Relaxed surfaces of Sr2Ta2O7 (Fd-3m)

Miller indices refer to the conventional cell with roughly a = 10.6 Å. A slab's termination, or an adsorbate's site, needn't be the most stable one. Unless it was free, the lattice is the bulk crystal's, which may come from another functional.

A (100) slab with Ta4O10 beyond the crystal's formula (O66Sr16Ta20), relaxed in r2SCAN:
102
Lattice="10.6395 0 0 0 10.6395 0 0 0 28.6994" pbc="T T F"
O 6.233 1.29 7.862
O 3.979 3.562 7.851
O 9.349 4.407 7.862
O 7.078 6.661 7.851
O 1.335 3.962 8.525
O 6.678 9.304 8.525
Sr 8.037 2.602 8.934
Sr 5.261 5.379 8.946
Ta 5.589 0.171 9.087
Ta 2.868 2.909 9.074
Ta 10.469 5.05 9.087
Ta 7.731 7.771 9.074
O 3.825 1.141 9.385
O 9.499 6.814 9.385
O 6.654 3.985 10.139
O 1.35 1.962 10.407
O 1.33 5.968 10.395
O 4.671 9.309 10.395
O 8.677 9.29 10.407
O 6.658 0.798 10.489
O 3.472 3.972 10.477
O 9.841 3.982 10.489
O 6.667 7.168 10.477
O 9.286 1.354 11.092
O 4.026 6.613 11.05
Sr 2.73 0.017 11.537
Sr 10.622 7.909 11.537
Ta 0.102 2.567 11.67
Ta 2.598 5.421 11.708
Ta 5.219 8.042 11.708
Ta 8.072 10.537 11.67
Sr 5.396 2.75 11.765
Sr 7.889 5.243 11.765
O 1.333 3.981 12.381
O 6.659 9.307 12.381
O 3.948 1.286 12.888
O 9.354 6.691 12.888
O 0.685 1.311 13.039
O 1.963 6.687 13
O 3.952 8.676 13
O 9.328 9.954 13.039
O 7.319 1.302 13.08
O 9.337 3.32 13.08
O 3.98 4.654 13.053
O 5.985 6.659 13.053
O 1.309 9.33 13.595
O 6.673 3.967 13.669
Ta 0 0 14.35
Sr 5.32 0 14.35
Ta 8.029 2.611 14.276
Sr 2.693 2.693 14.35
Sr 0 5.32 14.35
Ta 5.32 5.32 14.35
Sr 7.947 7.947 14.35
Ta 2.611 8.029 14.423
O 3.967 6.673 15.031
O 9.33 1.309 15.105
O 4.654 3.98 15.647
O 6.659 5.985 15.647
O 1.302 7.319 15.619
O 3.32 9.337 15.619
O 1.311 0.685 15.661
O 6.687 1.963 15.7
O 8.676 3.952 15.7
O 9.954 9.328 15.661
O 1.286 3.948 15.811
O 6.691 9.354 15.811
O 3.981 1.333 16.318
O 9.307 6.659 16.318
Sr 2.75 5.396 16.935
Sr 5.243 7.889 16.935
Ta 2.567 0.102 17.029
Ta 5.421 2.598 16.991
Ta 8.042 5.219 16.991
Ta 10.537 8.072 17.029
Sr 0.017 2.73 17.162
Sr 7.909 10.622 17.162
O 6.613 4.026 17.649
O 1.354 9.286 17.608
O 3.972 3.472 18.223
O 0.798 6.658 18.211
O 7.168 6.667 18.223
O 3.982 9.841 18.211
O 1.962 1.35 18.293
O 5.968 1.33 18.304
O 9.309 4.671 18.304
O 9.29 8.677 18.293
O 3.985 6.654 18.56
O 1.141 3.825 19.315
O 6.814 9.499 19.315
Ta 2.909 2.868 19.625
Ta 0.171 5.589 19.613
Ta 7.771 7.731 19.625
Ta 5.05 10.469 19.613
Sr 5.379 5.261 19.753
Sr 2.602 8.037 19.765
O 3.962 1.335 20.174
O 9.304 6.678 20.174
O 3.562 3.979 20.849
O 1.29 6.233 20.837
O 6.661 7.078 20.849
O 4.407 9.349 20.837

A (100) slab with O6 beyond the crystal's formula (O76Sr20Ta20), relaxed in r2SCAN:
116
Lattice="7.5233 0 0 0 15.0465 0 0 0 30.0347" pbc="T T F"
O 4.481 1.468 8.372
O 6.847 1.496 8.385
O 5.667 2.176 8.421
O 7.192 9.138 8.403
O 7.391 6.139 8.46
O 3.981 13.469 8.538
O 7.343 13.499 8.523
O 4.006 5.864 8.587
O 1.909 0.243 9.151
O 2.051 7.784 9.16
Ta 0.059 7.691 9.426
Sr 0.002 11.268 9.538
Sr 0.064 4.044 9.631
Ta 0.05 14.868 9.649
Ta 3.758 14.856 9.645
Sr 3.694 3.725 9.714
Ta 3.769 7.191 9.774
Sr 3.634 11.392 9.752
O 5.621 7.644 10.21
O 5.658 15.04 10.321
O 5.666 3.824 10.817
O 5.617 11.33 10.782
O 3.346 9.054 11.046
O 0.448 1.499 11.063
O 3.348 1.512 11.067
O 0.484 6.14 11.109
O 0.463 9.017 11.08
O 3.327 13.642 11.113
O 0.458 13.667 11.121
O 3.396 6.028 11.193
O 1.868 3.815 11.595
O 1.881 11.353 11.615
Sr 5.668 9.421 12.229
Ta 1.888 1.885 12.262
Sr 5.683 1.895 12.267
Ta 1.908 9.398 12.274
Sr 5.668 13.148 12.315
Sr 5.682 5.61 12.367
Ta 1.789 5.672 12.399
Ta 1.881 13.191 12.431
O 1.909 7.551 13.049
O 1.884 0.021 13.051
O 5.644 7.543 13.644
O 5.649 0.001 13.659
O 0.481 2.39 13.691
O 3.283 2.374 13.693
O 0.443 5.221 13.725
O 3.272 5.191 13.732
O 0.485 9.911 13.695
O 3.295 9.909 13.695
O 0.466 12.731 13.711
O 3.296 12.726 13.71
O 5.655 3.767 14.295
O 5.645 11.287 14.308
Sr 3.769 0.048 15.024
Ta 0 3.762 15.017
Ta 3.762 3.762 15.017
Sr 3.754 7.475 15.01
Sr 7.52 7.543 15.02
Ta 0 11.285 15.017
Ta 3.762 11.285 15.017
Sr 0.003 15.026 15.014
O 1.869 3.756 15.74
O 1.879 11.283 15.727
O 4.252 2.332 16.303
O 7.08 2.303 16.309
O 4.24 5.149 16.341
O 7.043 5.133 16.344
O 4.227 9.843 16.325
O 7.057 9.839 16.323
O 4.228 12.661 16.34
O 7.038 12.659 16.34
O 1.874 7.522 16.375
O 1.88 15.027 16.391
O 5.639 7.502 16.983
O 5.614 15.019 16.986
Ta 5.735 1.851 17.636
Ta 5.642 9.379 17.603
Sr 1.841 1.913 17.667
Sr 1.855 9.422 17.72
Sr 1.84 5.629 17.768
Ta 5.635 5.638 17.773
Sr 1.855 13.149 17.805
Ta 5.615 13.172 17.761
O 5.656 3.708 18.44
O 5.642 11.217 18.419
O 4.127 1.495 18.841
O 7.039 1.384 18.926
O 4.196 8.927 18.922
O 7.065 8.903 18.914
O 4.175 6.011 18.967
O 7.075 6.025 18.972
O 4.177 13.515 18.989
O 7.061 13.552 18.955
O 1.857 3.699 19.218
O 1.907 11.24 19.252
O 1.865 7.53 19.713
O 1.902 14.926 19.825
Ta 3.754 0.332 20.261
Sr 3.829 3.798 20.321
Sr 3.889 11.178 20.283
Sr 7.46 3.479 20.404
Ta 3.765 7.714 20.39
Ta 7.473 7.702 20.385
Sr 7.522 11.302 20.497
Ta 7.464 14.878 20.609
O 5.614 7.28 20.883
O 5.472 14.786 20.875
O 3.518 1.66 21.448
O 0.18 9.071 21.512
O 3.543 9.101 21.496
O 0.132 1.384 21.575
O 1.856 5.347 21.614
O 0.676 6.027 21.65
O 0.332 13.432 21.631
O 3.042 6.055 21.663

A (100) slab with O6 beyond the crystal's formula (O76Sr20Ta20, net moment 4 μB), relaxed in r2SCAN:
116
Lattice="7.5233 0 0 0 15.0465 0 0 0 30.0347" pbc="T T F"
O 4.475 1.477 8.343
O 5.655 2.157 8.253
O 6.826 1.511 8.356
O 7.181 9.141 8.395
O 7.381 6.15 8.454
O 3.979 13.47 8.539
O 7.323 13.507 8.52
O 4 5.863 8.584
O 1.901 0.232 9.156
O 2.053 7.805 9.158
Ta 0.063 7.697 9.413
Sr 7.506 11.263 9.53
Sr 0.049 4.074 9.634
Sr 3.683 3.742 9.721
Sr 3.628 11.378 9.747
Ta 3.748 14.844 9.657
Ta 0.046 14.853 9.667
Ta 3.762 7.194 9.762
O 5.613 7.651 10.212
O 5.652 0 10.322
O 5.654 3.812 10.793
O 5.601 11.331 10.775
O 0.442 1.493 11.059
O 3.339 1.511 11.058
O 0.477 6.144 11.115
O 0.457 9.021 11.085
O 3.344 9.057 11.064
O 3.321 13.635 11.113
O 0.448 13.654 11.121
O 3.383 6.033 11.189
O 1.859 3.814 11.603
O 1.876 11.354 11.623
Sr 5.677 1.912 12.246
Sr 5.662 9.422 12.211
Ta 1.883 1.892 12.257
Ta 1.905 9.399 12.273
Sr 5.662 13.128 12.311
Sr 5.674 5.599 12.351
Ta 1.786 5.68 12.399
Ta 1.88 13.186 12.442
O 1.874 0.018 13.048
O 1.898 7.551 13.062
O 5.591 0.005 13.675
O 0.473 2.385 13.69
O 3.278 2.375 13.69
O 0.437 5.224 13.727
O 3.27 5.191 13.733
O 5.588 7.553 13.68
O 0.476 9.905 13.703
O 3.288 9.91 13.704
O 0.457 12.736 13.71
O 3.295 12.728 13.708
O 5.654 3.768 14.294
O 5.644 11.285 14.306
Sr 3.77 0.05 15.024
Ta 0 3.762 15.017
Ta 3.762 3.762 15.017
Sr -0.001 7.541 15.02
Sr 3.754 7.473 15.011
Ta 0 11.285 15.017
Ta 3.762 11.285 15.017
Sr 0.001 15.029 15.015
O 1.869 3.755 15.74
O 1.879 11.285 15.729
O 4.253 2.332 16.302
O 7.086 2.299 16.307
O 4.245 5.149 16.344
O 7.05 5.138 16.345
O 4.228 9.842 16.326
O 7.066 9.834 16.325
O 4.235 12.66 16.331
O 7.047 12.665 16.332
O 1.932 7.519 16.359
O 1.935 15.017 16.354
O 5.649 7.505 16.987
O 5.625 15.019 16.972
Ta 5.737 1.844 17.635
Ta 5.644 9.384 17.593
Sr 1.85 1.924 17.683
Sr 1.861 9.442 17.724
Sr 1.847 5.611 17.789
Ta 5.64 5.632 17.777
Sr 1.861 13.148 17.823
Ta 5.618 13.171 17.761
O 5.664 3.709 18.431
O 5.647 11.216 18.411
O 4.14 1.491 18.845
O 7.046 1.379 18.92
O 4.202 8.934 18.921
O 7.075 8.916 18.913
O 7.066 13.549 18.949
O 4.185 6.013 18.976
O 7.081 6.03 18.976
O 4.179 13.513 18.97
O 1.869 3.711 19.242
O 1.922 11.239 19.259
O 1.872 7.523 19.712
O 1.91 14.919 19.823
Ta 3.761 0.33 20.273
Sr 3.84 3.781 20.313
Sr 3.896 11.192 20.288
Sr 7.474 3.449 20.401
Ta 3.775 7.726 20.377
Ta 7.477 7.717 20.368
Sr 0.017 11.307 20.504
Ta 7.46 14.873 20.622
O 5.622 7.291 20.879
O 5.47 14.765 20.876
O 3.524 1.66 21.451
O 0.2 9.063 21.514
O 3.544 9.099 21.496
O 0.143 1.373 21.581
O 0.342 13.429 21.64
O 0.697 6.013 21.678
O 3.048 6.046 21.692
O 1.868 5.366 21.782

A (100) slab with Sr2O7 beyond the crystal's formula (O28Sr8Ta6), relaxed in r2SCAN:
42
Lattice="7.5233 0 0 0 7.5233 0 0 0 28.6994" pbc="T T F"
O 5.095 6.544 9.025
Sr 5.616 2.609 9.182
O 3.993 6.048 9.571
O 5.584 0.133 9.707
O 0.043 2.384 10.403
O 3.559 2.448 10.37
O 0.439 5.315 10.478
O 5.558 4.003 11.095
Ta 0.044 3.91 11.548
Sr 7.491 0.029 11.589
Sr 3.846 0.012 11.741
Ta 3.797 3.597 11.807
O 1.924 3.804 12.335
O 1.879 0.02 12.861
O 4.161 2.252 13.042
O 4.199 5.24 12.996
O 7.025 2.38 13.098
O 7.066 5.183 13.096
O 5.691 0.008 13.6
Sr 1.881 1.881 14.35
Ta 5.642 1.881 14.35
Sr 1.881 5.642 14.35
Ta 5.642 5.642 14.35
O 5.594 3.753 15.1
O 4.259 1.382 15.601
O 4.218 6.102 15.603
O 7.124 1.51 15.657
O 7.086 6.045 15.704
O 1.883 3.742 15.838
O 1.838 7.481 16.364
Ta 7.488 0.165 16.892
Sr 7.439 3.749 16.958
Sr 3.793 3.732 17.111
Ta 3.718 7.375 17.151
O 5.727 7.282 17.605
O 3.323 5.97 18.222
O 0.202 1.313 18.33
O 3.719 1.378 18.296
O 5.701 3.629 18.992
O 7.291 5.236 19.129
Sr 5.669 1.153 19.517
O 6.19 4.741 19.674

A (100) slab with Sr2O7 beyond the crystal's formula (O28Sr8Ta6, net moment 2 μB), relaxed in r2SCAN:
42
Lattice="7.5233 0 0 0 7.5233 0 0 0 28.6994" pbc="T T F"
O 5.101 6.613 8.945
Sr 5.607 2.63 9.175
O 4.023 6.083 9.463
O 5.596 0.163 9.686
O 0.029 2.4 10.397
O 3.557 2.447 10.372
O 0.427 5.327 10.467
O 5.538 4.03 11.08
Ta 0.034 3.925 11.541
Sr 7.5 0.049 11.6
Sr 3.847 0.004 11.747
Ta 3.792 3.588 11.815
O 1.919 3.813 12.318
O 1.89 0.022 12.855
O 4.156 2.244 13.047
O 4.198 5.236 12.999
O 7.016 2.383 13.09
O 7.063 5.185 13.093
O 5.692 0.008 13.602
Sr 1.881 1.881 14.35
Ta 5.642 1.881 14.35
Sr 1.881 5.642 14.35
Ta 5.642 5.642 14.35
O 5.593 3.753 15.098
O 4.269 1.378 15.61
O 4.222 6.1 15.606
O 7.129 1.518 15.653
O 7.087 6.049 15.701
O 1.871 3.74 15.845
O 1.842 7.472 16.381
Ta 7.493 0.173 16.885
Sr 7.438 3.757 16.952
Sr 3.785 3.713 17.099
Ta 3.727 7.36 17.159
O 5.747 7.255 17.62
O 3.334 5.957 18.232
O 0.204 1.314 18.328
O 3.733 1.362 18.302
O 5.689 3.599 19.014
O 7.262 5.201 19.236
Sr 5.678 1.131 19.524
O 6.184 4.672 19.754

A (100) slab with O4 beyond the crystal's formula (O74Sr20Ta20), relaxed in r2SCAN:
114
Lattice="7.5233 0 0 0 15.0465 0 0 0 28.6994" pbc="T T F"
O 5.93 0.584 7.107
O 5.163 11.572 7.73
O 2.153 11.544 7.778
O 5.381 14.675 7.803
O 2.204 14.84 7.81
O 2.063 3.98 7.872
O 5.546 7.279 7.887
O 3.893 1.945 8.504
O 3.627 9.248 8.466
Ta 3.661 11.262 8.733
Sr 7.387 11.348 8.715
Ta 3.539 0.016 8.966
Sr 0.104 0.095 8.987
Ta 3.377 3.684 9.067
Sr 7.495 3.692 9.086
Sr 0.091 7.639 9.124
Ta 4.207 7.558 9.056
O 3.768 5.633 9.369
O 3.753 13.206 9.574
O 0.035 5.653 10.142
O 7.508 13.17 10.089
O 2.314 0.476 10.424
O 5.23 0.478 10.38
O 5.221 3.367 10.362
O 2.35 7.927 10.397
O 2.403 10.836 10.446
O 5.222 10.763 10.38
O 2.216 3.376 10.486
O 5.346 7.887 10.498
O 0.02 1.895 10.951
O 0.044 9.405 10.958
Sr 5.59 13.201 11.502
Ta 5.593 1.894 11.592
Ta 1.978 9.414 11.584
Sr 1.838 13.053 11.594
Sr 5.745 5.58 11.729
Sr 1.869 5.722 11.689
Ta 5.689 9.521 11.703
Ta 1.832 1.81 11.821
O 3.741 1.901 12.353
O 3.814 9.38 12.39
O 1.407 0.446 13.042
O 6.114 0.496 13.003
O 6.135 3.307 13.017
O 3.791 5.646 13.002
O 1.397 10.788 13.034
O 6.098 10.855 13.037
O 3.744 13.162 12.954
O 1.434 3.283 13.057
O 1.485 7.978 13.052
O 6.177 8.01 13.054
O 0.026 5.644 13.65
O 7.516 13.156 13.63
Ta 0 3.762 14.35
Sr 3.762 3.762 14.35
Ta 0.103 7.572 14.306
Sr 3.795 7.557 14.335
Ta 0 11.285 14.35
Sr 3.762 11.285 14.35
Sr 3.728 15.012 14.365
Ta 7.42 14.998 14.394
O 7.498 1.879 15.05
O 0.007 9.413 15.069
O 6.089 4.24 15.643
O 1.346 14.56 15.645
O 6.038 14.591 15.648
O 3.732 1.877 15.698
O 1.388 4.217 15.682
O 1.409 7.027 15.696
O 6.117 7.078 15.658
O 3.779 9.407 15.745
O 1.425 11.715 15.663
O 6.126 11.782 15.665
O 3.782 5.622 16.347
O 3.709 13.19 16.31
Ta 5.691 5.713 16.878
Sr 5.654 1.801 17.011
Sr 1.778 1.943 16.97
Ta 1.834 13.049 16.996
Ta 1.93 5.63 17.107
Sr 5.686 9.517 17.106
Ta 5.546 13.156 17.116
Sr 1.933 9.369 17.198
O 7.503 5.628 17.748
O 7.479 13.165 17.742
O 5.307 4.147 18.213
O 2.177 14.683 18.202
O 2.302 4.156 18.337
O 2.294 7.046 18.32
O 5.21 7.047 18.276
O 5.121 11.734 18.254
O 2.301 11.806 18.319
O 5.173 14.643 18.302
O 7.489 1.871 18.558
O 0.015 9.4 18.61
O 3.77 9.363 19.125
O 3.755 1.89 19.33
Sr 0.028 3.831 19.613
Ta 4.146 3.839 19.632
Sr 7.432 14.931 19.576
Ta 3.316 15.012 19.644
Sr 7.419 7.429 19.712
Ta 3.984 7.507 19.733
Sr 0.136 11.222 19.985
Ta 3.863 11.307 19.967
O 3.63 5.578 20.196
O 3.896 13.322 20.233
O 1.977 0.244 20.812
O 5.46 3.544 20.827
O 5.319 7.73 20.89
O 2.142 7.895 20.896
O 5.37 11.026 20.921
O 2.36 10.998 20.969
O 1.593 6.939 21.592

A (100) slab with O4 beyond the crystal's formula (O74Sr20Ta20), relaxed in r2SCAN:
114
Lattice="7.5233 0 0 0 15.0465 0 0 0 28.6994" pbc="T T F"
O 5.963 0.708 7.147
O 5.184 11.534 7.727
O 5.361 14.758 7.736
O 2.173 11.541 7.773
O 2.207 14.842 7.815
O 2.056 3.997 7.877
O 5.543 7.266 7.89
O 3.878 1.955 8.509
O 3.624 9.242 8.471
Ta 3.682 11.258 8.731
Sr 7.411 11.334 8.718
Ta 3.55 0.022 8.963
Sr 0.107 0.094 8.995
Ta 3.368 3.692 9.071
Sr 7.485 3.685 9.079
Sr 0.088 7.635 9.122
Ta 4.206 7.557 9.059
O 3.764 5.635 9.387
O 3.778 13.208 9.557
O 0.03 5.647 10.142
O 7.512 13.164 10.084
O 2.321 0.474 10.425
O 5.231 0.478 10.382
O 5.219 3.368 10.365
O 2.345 7.926 10.399
O 2.4 10.838 10.441
O 5.218 10.765 10.384
O 2.209 3.376 10.489
O 5.349 7.888 10.498
O 0.02 1.892 10.953
O 0.043 9.408 10.954
Sr 5.593 13.2 11.5
Ta 5.592 1.894 11.593
Ta 1.975 9.416 11.58
Sr 1.839 13.054 11.592
Sr 5.742 5.579 11.728
Sr 1.866 5.722 11.687
Ta 5.687 9.52 11.705
Ta 1.833 1.808 11.821
O 3.741 1.901 12.356
O 3.813 9.381 12.389
O 1.408 0.443 13.041
O 6.114 0.495 13.006
O 6.134 3.307 13.018
O 3.787 5.647 12.993
O 1.396 10.789 13.033
O 6.097 10.855 13.038
O 3.745 13.157 12.951
O 1.434 3.28 13.058
O 1.483 7.981 13.051
O 6.175 8.011 13.054
O 0.025 5.644 13.649
O 7.516 13.156 13.629
Ta 0 3.762 14.35
Sr 3.762 3.762 14.35
Ta 0.104 7.572 14.306
Sr 3.794 7.558 14.335
Ta 0 11.285 14.35
Sr 3.762 11.285 14.35
Sr 3.729 15.011 14.364
Ta 7.419 14.998 14.394
O 7.498 1.879 15.051
O 0.007 9.414 15.07
O 6.089 4.243 15.641
O 1.348 14.558 15.645
O 6.04 14.589 15.648
O 3.736 1.876 15.706
O 1.389 4.217 15.681
O 1.41 7.028 15.694
O 6.116 7.081 15.658
O 3.778 9.413 15.748
O 1.426 11.715 15.662
O 6.127 11.781 15.667
O 3.782 5.622 16.343
O 3.711 13.189 16.31
Ta 5.69 5.715 16.878
Sr 5.657 1.801 17.012
Sr 1.781 1.944 16.972
Ta 1.836 13.049 16.994
Ta 1.931 5.629 17.107
Sr 5.684 9.516 17.107
Ta 5.548 13.153 17.119
Sr 1.93 9.37 17.199
O 7.503 5.631 17.747
O 7.48 13.162 17.745
O 5.315 4.147 18.21
O 2.174 14.681 18.201
O 2.304 4.156 18.334
O 2.292 7.045 18.317
O 5.202 7.049 18.274
O 5.123 11.732 18.258
O 2.305 11.805 18.316
O 5.179 14.644 18.3
O 7.493 1.876 18.558
O 0.011 9.406 18.615
O 3.745 9.362 19.143
O 3.76 1.888 19.312
Sr 0.039 3.839 19.62
Ta 4.155 3.831 19.628
Sr 7.435 14.935 19.578
Ta 3.317 15.013 19.64
Sr 7.416 7.429 19.705
Ta 3.973 7.502 19.737
Sr 0.112 11.236 19.981
Ta 3.842 11.312 19.968
O 3.646 5.568 20.19
O 3.899 13.328 20.229
O 1.98 0.257 20.809
O 5.467 3.527 20.823
O 5.317 7.728 20.884
O 5.351 11.028 20.926
O 2.162 7.812 20.963
O 2.339 11.036 20.973
O 1.56 6.815 21.552

A (100) slab with O4 beyond the crystal's formula (O74Sr20Ta20, net moment 4 μB), relaxed in r2SCAN:
114
Lattice="7.5233 0 0 0 15.0465 0 0 0 28.6994" pbc="T T F"
O 5.865 0.452 6.861
O 5.327 14.625 7.595
O 5.187 11.545 7.715
O 2.183 11.54 7.751
O 2.18 14.896 7.825
O 2.073 3.945 7.868
O 5.56 7.264 7.888
O 3.946 1.94 8.483
O 3.63 9.231 8.459
Ta 3.687 11.254 8.705
Sr 7.42 11.353 8.703
Ta 3.509 0.036 8.998
Sr 0.081 0.107 9.025
Ta 4.215 7.553 9.048
Ta 3.393 3.676 9.063
Sr 7.51 3.71 9.102
Sr 0.098 7.647 9.127
O 3.767 5.62 9.35
O 3.774 13.228 9.537
O 0.046 5.661 10.149
O 7.513 13.186 10.06
O 5.252 0.484 10.342
O 2.301 0.466 10.433
O 5.229 3.367 10.363
O 2.355 7.923 10.403
O 2.406 10.836 10.438
O 5.223 10.768 10.387
O 2.233 3.37 10.484
O 5.349 7.887 10.496
O 0.029 1.901 10.951
O 0.048 9.403 10.961
Sr 5.593 13.19 11.496
Ta 5.598 1.888 11.591
Ta 1.985 9.418 11.576
Sr 1.823 13.033 11.597
Sr 5.753 5.588 11.737
Sr 1.885 5.733 11.691
Ta 5.69 9.523 11.697
Ta 1.83 1.824 11.837
O 3.746 1.893 12.341
O 3.817 9.38 12.389
O 1.407 0.453 13.043
O 6.117 0.494 12.988
O 6.143 3.303 13.01
O 3.8 5.651 13.005
O 1.396 10.787 13.033
O 6.101 10.852 13.037
O 3.739 13.153 12.961
O 1.444 3.289 13.061
O 1.49 7.977 13.058
O 6.182 8.007 13.058
O 7.515 13.157 13.625
O 0.029 5.641 13.657
Ta 0 3.762 14.35
Sr 3.762 3.762 14.35
Ta 0.106 7.579 14.302
Sr 3.799 7.563 14.338
Ta 0 11.285 14.35
Sr 3.762 11.285 14.35
Sr 3.724 15.007 14.361
Ta 7.417 14.991 14.398
O 7.494 1.882 15.043
O 0.009 9.413 15.075
O 6.08 4.234 15.639
O 1.341 14.563 15.641
O 6.034 14.592 15.642
O 3.723 1.873 15.694
O 1.38 4.221 15.689
O 1.407 7.029 15.711
O 6.116 7.07 15.657
O 3.785 9.416 15.739
O 1.422 11.718 15.663
O 6.127 11.782 15.666
O 3.706 13.19 16.31
O 3.778 5.631 16.358
Ta 5.693 5.699 16.862
Sr 5.639 1.79 17.008
Sr 1.771 1.935 16.962
Ta 1.833 13.046 17.002
Ta 1.926 5.636 17.109
Sr 5.7 9.537 17.103
Ta 5.538 13.152 17.123
Sr 1.93 9.38 17.204
O 7.494 5.622 17.748
O 7.475 13.167 17.739
O 5.29 4.154 18.215
O 2.175 14.683 18.203
O 2.295 4.156 18.336
O 5.222 7.057 18.266
O 5.117 11.734 18.262
O 2.3 11.802 18.313
O 5.168 14.646 18.297
O 2.272 7.04 18.357
O 7.477 1.862 18.55
O 0.01 9.383 18.639
O 3.749 9.342 19.162
O 3.756 1.903 19.349
Sr 0.013 3.813 19.598
Ta 4.13 3.848 19.637
Sr 7.425 14.922 19.573
Sr 7.442 7.417 19.674
Ta 4.015 7.488 19.701
Ta 3.308 15.017 19.651
Sr 0.103 11.216 19.996
Ta 3.837 11.316 19.994
O 3.578 5.583 20.217
O 3.893 13.339 20.241
O 1.963 0.26 20.811
O 5.45 3.578 20.832
O 5.343 7.674 20.874
O 5.34 11.03 20.948
O 2.337 11.025 20.984
O 2.196 7.945 21.105
O 1.659 7.071 21.839
